Relaxed structures: R-3c LaCuO3(10-14) on Cmcm LaRh(010)

3 cells of LaCuO3(10-14) on 8 of LaRh(010), with [20-2-1] along [100]; the film is strained by +3.2% and −0.1% in the plane and −0.9% along its normal. The learned potential PET-MAD placed the film on the substrate, for up to three pairs of terminations. DFT then relaxed up to 6 Å on each side of the interface, with the rest of the substrate held and the rest of the film rigid, and the same atoms of each slab alone.

The interface (30 Cu, 62 La, 90 O and 32 Rh atoms), relaxed in r2SCAN+rVV10:
214
Lattice="7.9319 0 0 0 16.3913 0 0 0 38.4" pbc="T T F"
La 1.978 1.028 7.441
La 5.944 1.028 7.441
La 1.978 5.126 7.441
La 5.944 5.126 7.441
La 1.978 9.224 7.441
La 5.944 9.224 7.441
La 1.978 13.322 7.441
La 5.944 13.322 7.441
Rh 3.954 3.072 8.014
Rh 7.92 3.072 8.014
Rh 3.954 7.17 8.014
Rh 7.92 7.17 8.014
Rh 3.954 11.267 8.014
Rh 7.92 11.267 8.014
Rh 3.954 15.365 8.014
Rh 7.92 15.365 8.014
Rh -0.001 1.025 10.02
Rh 3.966 1.025 10.02
Rh -0.001 5.122 10.02
Rh 3.966 5.122 10.02
Rh -0.001 9.22 10.02
Rh 3.966 9.22 10.02
Rh -0.001 13.318 10.02
Rh 3.966 13.318 10.02
La 1.978 3.076 10.543
La 5.944 3.076 10.543
La 1.978 7.174 10.543
La 5.944 7.174 10.543
La 1.978 11.272 10.543
La 5.944 11.272 10.543
La 1.978 15.37 10.543
La 5.944 15.37 10.543
La 0.037 5.192 12.899
La 4.003 5.24 12.86
La 0.098 0.941 13.094
La 4.093 0.918 13.064
La 3.895 9.345 13.205
La 7.881 9.33 13.182
La 3.901 13.324 13.229
La 7.869 13.323 13.202
Rh 2.073 2.953 13.322
Rh 6.032 3.003 13.281
Rh 5.964 7.496 13.643
Rh 1.993 7.504 13.685
Rh 1.83 11.347 13.839
Rh 5.804 11.345 13.787
Rh 2.005 15.057 13.856
Rh 6.032 15.154 13.855
Rh 2.026 5.162 14.695
Rh 5.97 5.208 14.754
Rh 2.254 0.865 15.067
Rh 6.152 0.968 15.136
Rh 1.891 9.35 15.632
Rh 5.876 9.344 15.585
Rh 5.552 13.283 15.646
Rh 1.536 13.238 15.725
La 4.224 3.332 16.11
La 0.342 3.001 16.383
La 0.054 6.857 16.463
La 4.024 6.974 16.49
La 3.509 11.446 16.644
La 7.455 11.389 16.564
O 2.551 2.038 16.818
O 6.089 2.277 16.839
La 4.282 15.711 16.888
La 0.354 15.704 17.035
O 2.021 7.982 17.233
O 6.045 8.012 17.197
O 0.499 13.411 17.612
O 4.581 13.415 17.555
O 0.01 4.856 17.703
O 3.619 4.914 17.771
O 2.405 15.547 18.013
O 6.286 15.666 18.246
O 0.392 2.002 18.581
O 2.663 11.144 18.834
O 6.63 11.102 18.76
Cu 4.628 5.654 19.127
Cu 0.465 5.791 19.25
Cu 0.704 11.173 19.182
Cu 4.7 10.963 19.287
La 2.566 3.078 19.435
Cu 5.365 0.362 19.476
La 6.559 3.319 19.461
La 6.415 13.612 19.492
La 2.526 13.751 19.548
La 6.634 8.463 19.588
La 2.406 8.594 19.564
Cu 0.525 0.607 19.716
O 6.189 6.17 19.927
O 4.646 1.949 20.016
O 4.541 9.22 20.241
O 0.742 4.164 20.506
O 0.641 9.727 20.55
O 0.888 6.999 20.557
O 4.624 12.429 20.604
O 0.481 12.575 20.617
O 4.388 15.253 20.593
O 0.881 15.472 20.556
O 4.036 4.51 20.725
O 2.401 2.411 21.814
Cu 0.547 2.841 21.924
Cu 4.485 2.923 21.913
O 6.586 3.163 21.855
O 2.723 8.213 22.019
Cu 4.607 8.329 21.995
Cu 0.642 8.403 22.033
O 6.5 8.571 22.029
Cu 4.571 13.816 22.009
Cu 0.601 13.896 22.012
O 6.585 14.017 21.998
O 2.549 13.646 22.082
La 2.689 0.047 22.212
La 2.57 5.671 22.244
La 6.572 0.08 22.329
La 6.675 5.66 22.258
La 2.667 11.157 22.305
La 6.709 11.164 22.252
O 4.738 1.401 23.123
O 4.766 6.845 23.194
O 0.285 1.593 23.335
O 0.806 4.432 23.308
O 0.783 9.877 23.259
O 4.769 12.363 23.277
O 0.759 15.274 23.316
O 4.35 4.108 23.496
O 0.45 7.119 23.453
O 4.342 9.739 23.48
O 0.425 12.496 23.463
O 4.454 15.1 23.479
Cu 0.589 0.191 24.758
Cu 4.556 0.191 24.758
O 2.563 0.454 24.755
La 2.571 2.934 24.757
La 6.537 2.912 24.758
O 6.546 5.388 24.76
Cu 0.589 5.655 24.758
Cu 4.556 5.655 24.758
O 2.563 5.918 24.755
La 2.571 8.398 24.757
La 6.537 8.375 24.758
O 6.546 10.852 24.76
Cu 0.589 11.119 24.758
Cu 4.556 11.119 24.758
O 2.563 11.382 24.755
La 6.537 13.839 24.758
La 2.571 13.862 24.757
O 6.546 16.316 24.76
O 4.732 1.71 25.942
O 0.777 4.13 25.945
O 4.732 7.174 25.942
O 0.777 9.594 25.945
O 4.732 12.638 25.942
O 0.777 15.057 25.945
O 0.356 1.431 26.156
O 0.356 6.894 26.156
O 0.356 12.358 26.156
O 4.3 4.454 26.291
O 4.3 9.918 26.291
O 4.3 15.381 26.291
La 6.469 0.177 27.404
Cu 0.543 2.911 27.402
Cu 4.509 2.936 27.422
O 6.504 3.177 27.409
La 6.469 5.641 27.404
Cu 0.543 8.375 27.402
Cu 4.509 8.4 27.422
O 6.504 8.641 27.409
La 6.469 11.105 27.404
Cu 0.543 13.838 27.402
Cu 4.509 13.864 27.422
O 6.504 14.105 27.409
La 2.478 0.127 27.479
O 2.522 2.68 27.453
La 2.478 5.59 27.479
O 2.522 8.144 27.453
La 2.478 11.054 27.479
O 2.522 13.608 27.453
O 4.664 1.42 28.476
O 4.664 6.883 28.476
O 4.664 12.347 28.476
O 0.348 1.523 28.6
O 0.348 6.987 28.6
O 0.348 12.45 28.6
O 0.722 4.264 28.939
O 0.722 9.728 28.939
O 0.722 15.192 28.939
O 4.326 4.137 29.089
O 4.326 9.601 29.089
O 4.326 15.065 29.089
O 2.516 0.32 30.014
La 6.461 2.801 30.028
O 6.475 5.373 30.036
O 2.516 5.784 30.014
La 6.461 8.265 30.028
O 6.475 10.836 30.036
O 2.516 11.247 30.014
La 6.461 13.729 30.028
O 6.475 16.3 30.036
Cu 4.502 0.246 30.107
Cu 0.516 0.274 30.116
La 2.501 2.737 30.102
Cu 0.516 5.738 30.116
Cu 4.502 5.71 30.107
La 2.501 8.201 30.102
Cu 0.516 11.202 30.116
Cu 4.502 11.173 30.107
La 2.501 13.665 30.102
O 4.548 1.852 31.044
O 4.548 7.316 31.044
O 4.548 12.779 31.044
O 0.459 1.865 31.097
O 0.459 7.329 31.097
O 0.459 12.793 31.097

The strained slab of R-3c LaCuO3(10-14) alone (30 Cu, 30 La and 90 O atoms), relaxed in r2SCAN+rVV10:
150
Lattice="7.9319 0 0 0 16.3913 0 0 0 25.92" pbc="T T F"
O 0.618 1.908 6.648
O 4.716 1.917 6.596
O 0.618 7.372 6.648
O 4.717 7.381 6.596
O 0.618 12.836 6.648
O 4.716 12.845 6.596
Cu 0.672 0.333 7.588
Cu 4.659 0.355 7.572
La 2.672 2.821 7.597
Cu 0.672 5.797 7.588
Cu 4.659 5.819 7.572
La 2.672 8.285 7.597
Cu 0.672 11.261 7.588
Cu 4.659 11.283 7.572
La 2.672 13.749 7.597
O 6.633 0.036 7.712
O 2.659 0.419 7.703
La 6.636 2.874 7.692
O 6.633 5.5 7.712
O 2.659 5.883 7.703
La 6.636 8.338 7.692
O 6.633 10.964 7.712
O 2.659 11.346 7.703
La 6.636 13.801 7.692
O 0.831 4.232 8.602
O 0.831 9.695 8.602
O 0.831 15.159 8.602
O 4.483 4.317 8.694
O 4.483 9.781 8.694
O 4.483 15.244 8.694
O 4.839 1.594 9.122
O 4.839 7.058 9.122
O 4.84 12.522 9.122
O 0.509 1.522 9.23
O 0.508 6.986 9.23
O 0.508 12.45 9.23
La 2.698 0.209 10.219
O 2.663 2.758 10.23
La 2.698 5.673 10.219
O 2.663 8.221 10.23
La 2.698 11.137 10.219
O 2.663 13.685 10.229
La 6.636 0.26 10.317
Cu 0.67 3.019 10.295
Cu 4.638 2.993 10.297
O 6.606 3.244 10.318
La 6.635 5.723 10.317
Cu 0.67 8.483 10.295
Cu 4.638 8.457 10.297
O 6.606 8.708 10.318
La 6.635 11.187 10.317
Cu 0.67 13.946 10.295
Cu 4.638 13.921 10.297
O 6.606 14.172 10.318
O 0.881 4.525 11.425
O 0.881 9.989 11.425
O 0.882 15.453 11.425
O 4.825 1.564 11.609
O 4.825 7.028 11.609
O 4.825 12.492 11.609
O 4.381 4.311 11.653
O 4.381 9.775 11.653
O 4.381 15.238 11.653
O 0.471 1.79 11.805
O 0.471 7.254 11.805
O 0.471 12.718 11.805
O 6.59 0.009 12.957
Cu 0.633 0.276 12.956
Cu 4.6 0.276 12.956
O 2.607 0.539 12.952
La 2.615 3.019 12.955
La 6.581 2.996 12.956
O 6.59 5.473 12.957
Cu 0.633 5.739 12.956
Cu 4.6 5.739 12.956
O 2.607 6.002 12.952
La 2.615 8.482 12.955
La 6.581 8.46 12.956
O 6.59 10.936 12.957
Cu 0.633 11.203 12.956
Cu 4.6 11.203 12.956
O 2.607 11.466 12.952
La 2.615 13.946 12.955
La 6.581 13.924 12.956
O 4.776 1.794 14.14
O 0.821 4.214 14.143
O 4.776 7.258 14.14
O 0.821 9.678 14.143
O 4.776 12.722 14.14
O 0.821 15.142 14.143
O 0.4 1.515 14.353
O 0.4 6.979 14.353
O 0.4 12.443 14.353
O 4.344 4.538 14.488
O 4.344 10.002 14.488
O 4.344 15.466 14.488
La 6.513 0.262 15.602
Cu 0.588 2.995 15.599
Cu 4.553 3.021 15.619
O 6.548 3.262 15.607
La 6.513 5.726 15.602
Cu 0.588 8.459 15.599
Cu 4.553 8.484 15.619
O 6.548 8.726 15.607
La 6.513 11.189 15.602
Cu 0.588 13.923 15.599
Cu 4.553 13.948 15.619
O 6.548 14.189 15.607
La 2.522 0.211 15.677
O 2.566 2.765 15.65
La 2.522 5.675 15.677
O 2.566 8.228 15.65
La 2.522 11.139 15.677
O 2.566 13.692 15.65
O 4.709 1.504 16.674
O 4.709 6.968 16.674
O 4.709 12.431 16.674
O 0.393 1.607 16.797
O 0.393 7.071 16.797
O 0.393 12.535 16.797
O 0.766 4.349 17.137
O 0.766 9.812 17.137
O 0.766 15.276 17.137
O 4.371 4.221 17.287
O 4.371 9.685 17.287
O 4.371 15.149 17.287
O 2.56 0.404 18.211
La 6.505 2.886 18.225
O 6.519 5.457 18.234
O 2.56 5.868 18.211
La 6.505 8.349 18.225
O 6.519 10.921 18.234
O 2.56 11.332 18.211
La 6.505 13.813 18.225
O 6.519 16.385 18.234
Cu 4.546 0.33 18.304
Cu 0.56 0.359 18.314
La 2.545 2.821 18.299
Cu 0.56 5.822 18.314
Cu 4.546 5.794 18.304
La 2.545 8.285 18.299
Cu 0.56 11.286 18.314
Cu 4.546 11.258 18.304
La 2.545 13.749 18.299
O 4.592 1.936 19.242
O 4.592 7.4 19.242
O 4.592 12.864 19.242
O 0.504 1.95 19.295
O 0.504 7.413 19.295
O 0.504 12.877 19.295

The interface (30 Cu, 62 La, 90 O and 32 Rh atoms), relaxed in r2SCAN+rVV10:
214
Lattice="7.9319 0 0 0 16.3913 0 0 0 38.4" pbc="T T F"
La 1.978 1.028 7.399
La 5.944 1.028 7.399
La 1.978 5.126 7.399
La 5.944 5.126 7.399
La 1.978 9.224 7.399
La 5.944 9.224 7.399
La 1.978 13.322 7.399
La 5.944 13.322 7.399
Rh 3.954 3.072 7.972
Rh 7.92 3.072 7.972
Rh 3.954 7.17 7.972
Rh 7.92 7.17 7.972
Rh 3.954 11.267 7.972
Rh 7.92 11.267 7.972
Rh 3.954 15.365 7.972
Rh 7.92 15.365 7.972
Rh -0.001 1.025 9.978
Rh 3.966 1.025 9.978
Rh -0.001 5.122 9.978
Rh 3.966 5.122 9.978
Rh -0.001 9.22 9.978
Rh 3.966 9.22 9.978
Rh -0.001 13.318 9.978
Rh 3.966 13.318 9.978
La 1.978 3.076 10.501
La 5.944 3.076 10.501
La 1.978 7.174 10.501
La 5.944 7.174 10.501
La 1.978 11.272 10.501
La 5.944 11.272 10.501
La 1.978 15.37 10.501
La 5.944 15.37 10.501
La 3.922 0.98 12.922
La 7.862 1.013 12.882
Rh 6.03 15.128 12.944
La 3.985 5.151 13.028
La 0.004 5.217 13.095
Rh 2.15 7.316 13.084
La 0.072 13.163 13.231
La 3.881 13.261 13.172
La 0.039 9.195 13.309
La 4.134 9.314 13.262
Rh 1.881 3.308 13.477
Rh 1.975 15.101 13.484
Rh 5.823 3.115 13.616
Rh 6.047 7.235 13.687
Rh 2.066 10.964 13.804
Rh 5.949 11.64 14.003
Rh 1.848 1.008 14.743
Rh 5.813 0.626 14.766
Rh 1.96 5.673 15.133
Rh 5.786 14.234 15.334
Rh 5.791 5.195 15.435
Rh 2.164 8.505 15.449
Rh 6.206 9.505 15.453
Rh 1.907 13.081 15.517
La 7.646 2.988 16.216
La 3.557 3.156 16.197
La 4.415 7.218 16.52
La 7.896 15.685 16.53
La 0.443 11.075 16.638
La 3.632 15.769 16.58
La 4.107 11.602 16.683
O 1.53 4.37 16.9
La 0.163 6.733 17.007
O 5.609 3.796 17.102
O 1.809 14.402 17.131
O 2.279 9.708 17.177
O 4.848 13.83 17.21
O 6.482 8.434 17.253
O 3.656 1.543 17.807
O 0.393 1.649 17.888
O 4.809 6.453 18.632
O 5.15 10.928 18.582
O 7.345 15.212 18.625
O 0.807 11.658 18.796
O 1.111 6.695 19.023
Cu 7.16 0.913 19.077
Cu 2.981 6.387 19.194
Cu 6.861 11.516 19.233
Cu 3.01 0.579 19.26
La 5.071 2.974 19.501
La 1.322 3.612 19.475
Cu 6.317 5.745 19.513
La 1.406 9.168 19.628
La 1.172 13.948 19.558
La 5.278 14.557 19.623
La 5.391 8.728 19.671
Cu 3.76 11.562 19.664
O 5.678 0.723 20.131
O 7.112 4.16 20.12
O 3.374 13.278 20.326
O 2.993 2.234 20.491
O 3.298 7.922 20.519
O 7.284 9.998 20.549
O 2.434 15.847 20.558
O 2.819 4.979 20.721
O 6.809 13.056 20.672
O 6.702 7.145 20.905
O 2.775 10.57 20.962
O 5.095 3.555 21.923
O 0.908 3.178 21.966
Cu 6.98 3.397 21.982
Cu 2.995 3.475 22.023
Cu 3.052 14.39 21.997
O 1.044 8.646 22.119
Cu 7.035 8.888 22.128
Cu 3.091 8.968 22.127
O 5.097 9.254 22.127
O 1.001 14.073 22.078
Cu 7.043 14.41 22.072
O 5.112 14.714 22.073
La 1.056 6.234 22.221
La 1.236 0.736 22.274
La 4.994 6.113 22.323
La 5.144 11.712 22.348
La 5.023 0.748 22.404
La 1.111 11.629 22.361
O 7.261 15.942 23.166
O 3.136 2.007 23.302
O 7.16 5.067 23.265
O 3.213 7.402 23.287
O 7.192 10.469 23.322
O 3.24 12.877 23.278
O 6.776 2.235 23.5
O 2.865 4.696 23.514
O 2.866 15.665 23.492
O 6.798 7.748 23.631
O 2.833 10.131 23.627
O 6.759 13.113 23.64
O 5.008 0.464 24.82
Cu 3.018 0.73 24.819
Cu 6.983 0.731 24.819
O 1.025 0.994 24.815
La 1.033 3.474 24.818
La 4.999 3.451 24.819
O 5.008 5.927 24.82
Cu 3.018 6.194 24.819
Cu 6.983 6.194 24.819
O 1.025 6.457 24.815
La 1.033 8.937 24.818
La 4.999 8.915 24.819
O 5.008 11.391 24.82
Cu 3.018 11.658 24.819
Cu 6.983 11.658 24.819
O 1.025 11.921 24.815
La 1.033 14.401 24.818
La 4.999 14.378 24.819
O 3.194 2.249 26.003
O 7.17 4.669 26.006
O 3.194 7.713 26.003
O 7.17 10.133 26.006
O 3.194 13.177 26.003
O 7.17 15.597 26.006
O 2.789 4.995 26.348
O 2.789 10.459 26.348
O 2.789 15.923 26.348
O 6.755 1.931 26.354
O 6.755 7.395 26.354
O 6.755 12.859 26.354
La 0.987 0.719 27.506
La 4.95 0.743 27.506
O 0.981 3.226 27.515
Cu 6.934 3.443 27.488
Cu 2.967 3.481 27.487
O 4.943 3.704 27.513
La 0.987 6.183 27.506
La 4.95 6.206 27.506
O 0.981 8.69 27.515
Cu 2.967 8.945 27.487
Cu 6.934 8.907 27.488
O 4.943 9.167 27.513
La 0.987 11.646 27.506
La 4.95 11.67 27.506
O 0.981 14.153 27.515
Cu 2.967 14.409 27.487
Cu 6.934 14.371 27.488
O 4.943 14.631 27.513
O 3.111 1.972 28.537
O 7.082 4.955 28.54
O 3.111 7.435 28.537
O 7.082 10.418 28.54
O 3.111 12.899 28.537
O 7.082 15.882 28.54
O 6.7 2.198 29.181
O 2.732 4.731 29.184
O 6.7 7.662 29.181
O 2.732 10.195 29.184
O 6.7 13.125 29.181
O 2.732 15.658 29.184
O 4.861 0.529 30.102
O 0.893 0.943 30.107
La 0.859 3.436 30.149
La 4.823 3.49 30.148
O 4.861 5.992 30.102
O 0.893 6.407 30.107
La 0.859 8.899 30.149
La 4.823 8.954 30.148
O 4.861 11.456 30.102
O 0.893 11.87 30.107
La 0.859 14.363 30.149
La 4.823 14.418 30.148
Cu 6.832 0.587 30.175
Cu 2.866 0.876 30.178
Cu 6.832 6.051 30.175
Cu 2.866 6.34 30.178
Cu 6.832 11.514 30.175
Cu 2.866 11.803 30.178
O 2.929 2.467 31.127
O 6.892 4.46 31.126
O 2.929 7.931 31.127
O 6.892 9.923 31.126
O 2.929 13.395 31.127
O 6.892 15.387 31.126

The strained slab of R-3c LaCuO3(10-14) alone (30 Cu, 30 La and 90 O atoms), relaxed in r2SCAN+rVV10:
150
Lattice="7.9319 0 0 0 16.3913 0 0 0 25.6" pbc="T T F"
O 7.046 2.442 6.505
O 3.08 4.48 6.505
O 7.046 7.906 6.505
O 3.081 9.944 6.505
O 7.047 13.369 6.504
O 3.081 15.407 6.505
Cu 3.132 0.594 7.451
O 5.107 0.56 7.548
O 1.142 0.898 7.546
Cu 7.098 0.865 7.451
La 1.169 3.433 7.48
La 5.135 3.491 7.48
O 5.107 6.026 7.547
Cu 3.131 6.059 7.451
Cu 7.097 6.328 7.45
O 1.142 6.361 7.547
La 1.169 8.897 7.48
La 5.134 8.954 7.479
Cu 3.131 11.522 7.451
O 5.107 11.49 7.547
O 1.142 11.824 7.547
Cu 7.098 11.792 7.45
La 1.17 14.361 7.48
La 5.136 14.416 7.48
O 3.242 2.213 8.459
O 7.207 4.71 8.458
O 3.241 7.678 8.459
O 7.207 10.173 8.459
O 3.241 13.141 8.459
O 7.209 15.637 8.459
O 6.922 1.966 9.094
O 2.956 4.958 9.094
O 6.923 7.429 9.094
O 2.956 10.422 9.095
O 6.922 12.894 9.093
O 2.954 15.885 9.094
La 1.079 0.735 10.106
La 5.045 0.726 10.105
O 1.08 3.275 10.121
Cu 3.059 3.435 10.142
Cu 7.024 3.49 10.141
O 5.045 3.651 10.119
La 1.08 6.198 10.106
La 5.046 6.19 10.106
O 1.08 8.738 10.121
Cu 3.059 8.899 10.142
Cu 7.024 8.954 10.141
O 5.045 9.114 10.119
La 1.079 11.662 10.106
La 5.046 11.653 10.106
O 1.08 14.201 10.122
Cu 3.059 14.363 10.142
Cu 7.024 14.418 10.141
O 5.045 14.579 10.118
O 3.208 1.888 11.259
O 7.171 5.037 11.257
O 3.208 7.352 11.259
O 7.171 10.501 11.257
O 3.208 12.816 11.259
O 7.171 15.965 11.257
O 6.844 2.311 11.669
O 2.882 4.619 11.67
O 6.844 7.774 11.669
O 2.882 10.082 11.67
O 6.843 13.238 11.669
O 2.882 15.546 11.67
O 4.995 0.465 12.787
Cu 3.005 0.732 12.785
Cu 6.97 0.732 12.785
O 1.012 0.995 12.782
La 1.02 3.475 12.784
La 4.986 3.452 12.785
O 4.995 5.929 12.787
Cu 3.005 6.196 12.785
Cu 6.97 6.196 12.785
O 1.012 6.459 12.782
La 1.02 8.939 12.784
La 4.986 8.916 12.785
O 4.995 11.393 12.787
Cu 3.005 11.659 12.785
Cu 6.97 11.659 12.785
O 1.012 11.922 12.782
La 1.02 14.402 12.784
La 4.986 14.38 12.785
O 3.181 2.251 13.97
O 7.158 4.67 13.973
O 3.181 7.714 13.97
O 7.158 10.134 13.973
O 3.181 13.178 13.97
O 7.158 15.598 13.973
O 6.742 1.933 14.321
O 2.776 4.996 14.315
O 6.742 7.396 14.321
O 2.776 10.46 14.315
O 6.742 12.86 14.321
O 2.776 15.924 14.315
La 0.974 0.72 15.473
La 4.937 0.744 15.472
O 0.968 3.227 15.482
Cu 6.921 3.445 15.455
Cu 2.954 3.483 15.454
O 4.931 3.705 15.48
La 0.974 6.184 15.473
La 4.937 6.208 15.472
O 0.968 8.691 15.482
Cu 2.954 8.946 15.454
Cu 6.921 8.909 15.455
O 4.931 9.169 15.48
La 0.974 11.648 15.473
La 4.937 11.671 15.472
O 0.968 14.155 15.482
Cu 2.954 14.41 15.454
Cu 6.921 14.372 15.455
O 4.931 14.632 15.48
O 3.099 1.973 16.504
O 7.069 4.956 16.507
O 3.099 7.437 16.504
O 7.069 10.42 16.507
O 3.099 12.9 16.504
O 7.069 15.883 16.507
O 6.687 2.199 17.148
O 6.687 7.663 17.148
O 6.687 13.127 17.148
O 2.719 4.732 17.15
O 2.719 10.196 17.15
O 2.719 15.66 17.15
O 4.848 0.53 18.068
Cu 6.819 0.588 18.141
O 0.88 0.944 18.073
Cu 2.853 0.877 18.145
La 0.846 3.437 18.115
La 4.81 3.491 18.114
O 4.848 5.994 18.068
Cu 6.819 6.052 18.141
Cu 2.853 6.341 18.145
O 0.88 6.408 18.073
La 0.846 8.901 18.115
La 4.81 8.955 18.114
O 4.848 11.457 18.068
Cu 6.819 11.516 18.141
Cu 2.853 11.805 18.145
O 0.88 11.872 18.073
La 0.846 14.364 18.115
La 4.81 14.419 18.114
O 2.916 2.469 19.093
O 6.879 4.461 19.092
O 2.916 7.932 19.093
O 6.879 9.925 19.092
O 2.916 13.396 19.093
O 6.879 15.388 19.092
